Relaxed structures: Fm-3m Pt(111) on I-42d CdSnP2(110)

15 cells of Pt(111) on 2 of CdSnP2(110), with [1-32] along [1-11]; the film is strained by −0.8% and −3.2% in the plane and +2.8% along its normal. The learned potential PET-MAD placed the film on the substrate, for up to three pairs of terminations. DFT then relaxed up to 6 Å on each side of the interface, with the rest of the substrate held and the rest of the film rigid, and the same atoms of each slab alone.

The interface (Cd22P44Pt90Sn22), relaxed in r2SCAN+rVV10:
178
Lattice="7.1345 0 0 2.6616 13.5499 0 0 0 50.4" pbc="T T F"
P 2.388 6.079 7.625
P 7.286 12.854 7.625
P 6.999 2.598 7.899
P 4.762 9.373 7.899
Sn 6.722 0.167 8.422
Cd 2.161 3.69 8.4
Sn 4.486 6.942 8.422
Cd 7.059 10.465 8.4
Cd 1.385 6.757 9.936
Cd 6.283 13.532 9.936
P 6.081 5.945 10.047
P 3.844 12.72 10.047
P 3.621 2.551 10.134
Sn 5.98 3.425 10.052
P 8.519 9.326 10.134
Sn 3.744 10.2 10.052
P 7.174 2.584 12.129
P 4.938 9.359 12.129
Cd 7.121 0.014 12.195
Sn 2.427 3.386 12.183
P 2.462 5.911 12.161
Cd 4.885 6.789 12.195
Sn 7.325 10.161 12.183
P 7.361 12.686 12.161
P 3.601 2.514 14.22
P 8.499 9.289 14.22
Sn 3.567 0 14.253
Cd 6.016 3.388 14.253
P 6.089 5.955 14.286
Sn 1.331 6.775 14.253
Cd 3.78 10.162 14.253
P 3.852 12.73 14.286
Sn 0 0 16.343
Cd 2.449 3.388 16.343
P 2.521 5.955 16.31
Sn 4.898 6.775 16.343
Cd 7.347 10.162 16.343
P 7.42 12.73 16.31
P 7.168 2.514 16.376
P 4.932 9.289 16.376
Cd 3.567 0 18.433
Sn 6.016 3.388 18.433
P 6.05 5.902 18.4
Cd 1.331 6.775 18.433
Sn 3.78 10.162 18.433
P 3.814 12.676 18.4
P 3.64 2.567 18.466
P 8.538 9.342 18.466
Cd 0 0 20.523
P 7.207 2.567 20.49
Sn 2.449 3.388 20.523
Cd 4.898 6.775 20.523
P 4.971 9.342 20.49
Sn 7.347 10.162 20.523
P 2.483 5.902 20.556
P 7.381 12.676 20.556
Sn 3.567 0 22.613
P 3.601 2.514 22.58
Cd 6.016 3.388 22.613
P 6.089 5.955 22.646
Sn 1.331 6.775 22.613
P 8.499 9.289 22.58
Cd 3.78 10.162 22.613
P 3.852 12.73 22.646
Sn 7.038 0.08 24.601
P 7.177 2.564 24.726
Cd 2.491 3.328 24.732
P 2.549 5.924 24.676
Sn 4.922 6.771 24.707
P 5.023 9.284 24.688
Cd 7.394 10.223 24.691
P 7.335 12.776 24.74
P 3.674 12.724 26.631
P 6.152 5.875 26.721
P 8.673 9.315 26.725
Sn 3.904 10.178 26.742
Cd 3.369 0.239 26.765
Cd 1.451 6.752 26.838
P 3.717 2.732 26.873
Sn 6.23 3.323 26.983
Sn 1.92 3.103 28.688
Cd 9.601 13.16 28.776
Cd 5.378 6.696 28.912
Sn 8.38 10.25 28.996
P 4.753 9.388 29.129
P 5.663 12.961 29.341
P 1.895 6.309 29.424
P 5.882 2.637 29.576
Pt 6.113 10.89 30.108
Pt 3.38 10.048 30.826
Pt 2.384 4.608 30.865
Pt 6.463 0.996 31.015
Pt 1.853 1.895 31.021
Pt 7.416 6.464 30.995
Pt 4.072 12.719 30.993
Pt 6.982 3.791 31.139
Pt 2.932 7.383 31.096
Pt 8.546 11.89 31.063
Pt 3.921 0.154 31.217
Pt 4.348 2.86 31.153
Pt 5.452 8.286 31.169
Pt 4.902 5.526 31.254
Pt 7.977 9.112 31.257
Pt 4.478 11.268 33.32
Pt 9.598 13.086 33.338
Pt 7.449 2.237 33.446
Pt 2.846 3.174 33.395
Pt 7.97 4.952 33.429
Pt 3.907 8.569 33.44
Pt 6.462 9.505 33.447
Pt 9.076 10.4 33.406
Pt 7.017 12.153 33.417
Pt 2.333 0.441 33.46
Pt 4.893 1.333 33.498
Pt 5.421 4.04 33.527
Pt 3.381 5.851 33.479
Pt 5.964 6.772 33.472
Pt 8.5 7.66 33.497
Pt 0.816 0.706 35.738
Pt 4.971 9.784 35.739
Pt 7.531 10.659 35.743
Pt 2.947 11.57 35.726
Pt 5.511 12.455 35.741
Pt 3.372 1.618 35.771
Pt 5.942 2.528 35.794
Pt 1.352 3.428 35.756
Pt 3.897 4.325 35.774
Pt 6.471 5.245 35.776
Pt 1.889 6.146 35.774
Pt 4.435 7.058 35.784
Pt 6.99 7.955 35.777
Pt 2.426 8.874 35.759
Pt 8.07 13.365 35.753
Pt 3.906 0.091 38.067
Pt 6.462 0.994 38.067
Pt 1.883 1.898 38.067
Pt 4.439 2.801 38.067
Pt 6.994 3.704 38.067
Pt 2.415 4.608 38.067
Pt 4.971 5.511 38.067
Pt 7.527 6.414 38.067
Pt 2.948 7.318 38.067
Pt 5.503 8.221 38.067
Pt 8.059 9.124 38.067
Pt 3.48 10.028 38.067
Pt 6.036 10.931 38.067
Pt 8.591 11.834 38.067
Pt 4.012 12.738 38.067
Pt 2.382 0.391 40.385
Pt 4.938 1.294 40.385
Pt 7.493 2.197 40.385
Pt 2.914 3.101 40.385
Pt 5.47 4.004 40.385
Pt 8.026 4.907 40.385
Pt 3.447 5.811 40.385
Pt 6.002 6.714 40.385
Pt 8.558 7.617 40.385
Pt 3.979 8.521 40.385
Pt 6.535 9.424 40.385
Pt 9.09 10.327 40.385
Pt 4.511 11.231 40.385
Pt 7.067 12.134 40.385
Pt 9.623 13.037 40.385
Pt 0.858 0.693 42.744
Pt 3.414 1.597 42.744
Pt 5.969 2.5 42.744
Pt 1.39 3.403 42.744
Pt 3.946 4.306 42.744
Pt 6.502 5.21 42.744
Pt 1.923 6.113 42.744
Pt 4.478 7.016 42.744
Pt 7.034 7.92 42.744
Pt 2.455 8.823 42.744
Pt 5.011 9.726 42.744
Pt 7.566 10.63 42.744
Pt 2.987 11.533 42.744
Pt 5.543 12.436 42.744
Pt 8.099 13.34 42.744

The strained slab of Fm-3m Pt(111) alone (Pt90), relaxed in r2SCAN+rVV10:
90
Lattice="7.1345 0 0 2.6616 13.5499 0 0 0 25.6" pbc="T T F"
Pt 3.798 0.224 7.046
Pt 6.354 1.128 7.046
Pt 1.775 2.031 7.047
Pt 4.33 2.934 7.046
Pt 6.886 3.838 7.046
Pt 2.307 4.741 7.046
Pt 4.862 5.644 7.046
Pt 7.418 6.548 7.046
Pt 2.839 7.451 7.046
Pt 5.395 8.354 7.046
Pt 7.95 9.258 7.046
Pt 3.372 10.161 7.046
Pt 5.927 11.064 7.046
Pt 8.483 11.968 7.046
Pt 3.904 12.871 7.047
Pt 2.297 0.502 9.366
Pt 4.852 1.406 9.366
Pt 7.408 2.309 9.366
Pt 2.829 3.212 9.366
Pt 5.385 4.116 9.366
Pt 7.94 5.019 9.366
Pt 3.361 5.922 9.365
Pt 5.917 6.826 9.365
Pt 8.473 7.729 9.366
Pt 3.893 8.632 9.365
Pt 6.449 9.535 9.366
Pt 9.005 10.439 9.366
Pt 4.426 11.342 9.366
Pt 6.981 12.245 9.366
Pt 9.537 13.149 9.366
Pt 0.791 0.777 11.658
Pt 3.347 1.681 11.658
Pt 5.903 2.584 11.658
Pt 1.324 3.487 11.658
Pt 3.879 4.391 11.658
Pt 6.435 5.294 11.658
Pt 1.856 6.197 11.658
Pt 4.412 7.1 11.658
Pt 6.967 8.004 11.658
Pt 2.388 8.907 11.658
Pt 4.944 9.81 11.658
Pt 7.5 10.714 11.658
Pt 2.921 11.617 11.658
Pt 5.476 12.52 11.658
Pt 8.032 13.424 11.658
Pt 3.873 0.141 13.957
Pt 6.428 1.044 13.957
Pt 1.849 1.947 13.957
Pt 4.405 2.851 13.957
Pt 6.961 3.754 13.957
Pt 2.382 4.657 13.957
Pt 4.937 5.561 13.957
Pt 7.493 6.464 13.957
Pt 2.914 7.367 13.957
Pt 5.47 8.271 13.957
Pt 8.025 9.174 13.957
Pt 3.446 10.077 13.957
Pt 6.002 10.981 13.957
Pt 8.558 11.884 13.957
Pt 3.979 12.787 13.957
Pt 2.349 0.44 16.274
Pt 4.904 1.344 16.274
Pt 7.46 2.247 16.274
Pt 2.881 3.15 16.274
Pt 5.436 4.054 16.274
Pt 7.992 4.957 16.274
Pt 3.413 5.86 16.274
Pt 5.969 6.764 16.274
Pt 8.524 7.667 16.274
Pt 3.946 8.57 16.274
Pt 6.501 9.474 16.274
Pt 9.057 10.377 16.274
Pt 4.478 11.28 16.274
Pt 7.033 12.184 16.274
Pt 9.589 13.087 16.274
Pt 0.825 0.743 18.634
Pt 3.38 1.646 18.634
Pt 5.936 2.55 18.634
Pt 1.357 3.453 18.634
Pt 3.912 4.356 18.634
Pt 6.468 5.26 18.634
Pt 1.889 6.163 18.634
Pt 4.445 7.066 18.634
Pt 7 7.97 18.634
Pt 2.421 8.873 18.634
Pt 4.977 9.776 18.634
Pt 7.533 10.68 18.634
Pt 2.954 11.583 18.634
Pt 5.509 12.486 18.634
Pt 8.065 13.389 18.634
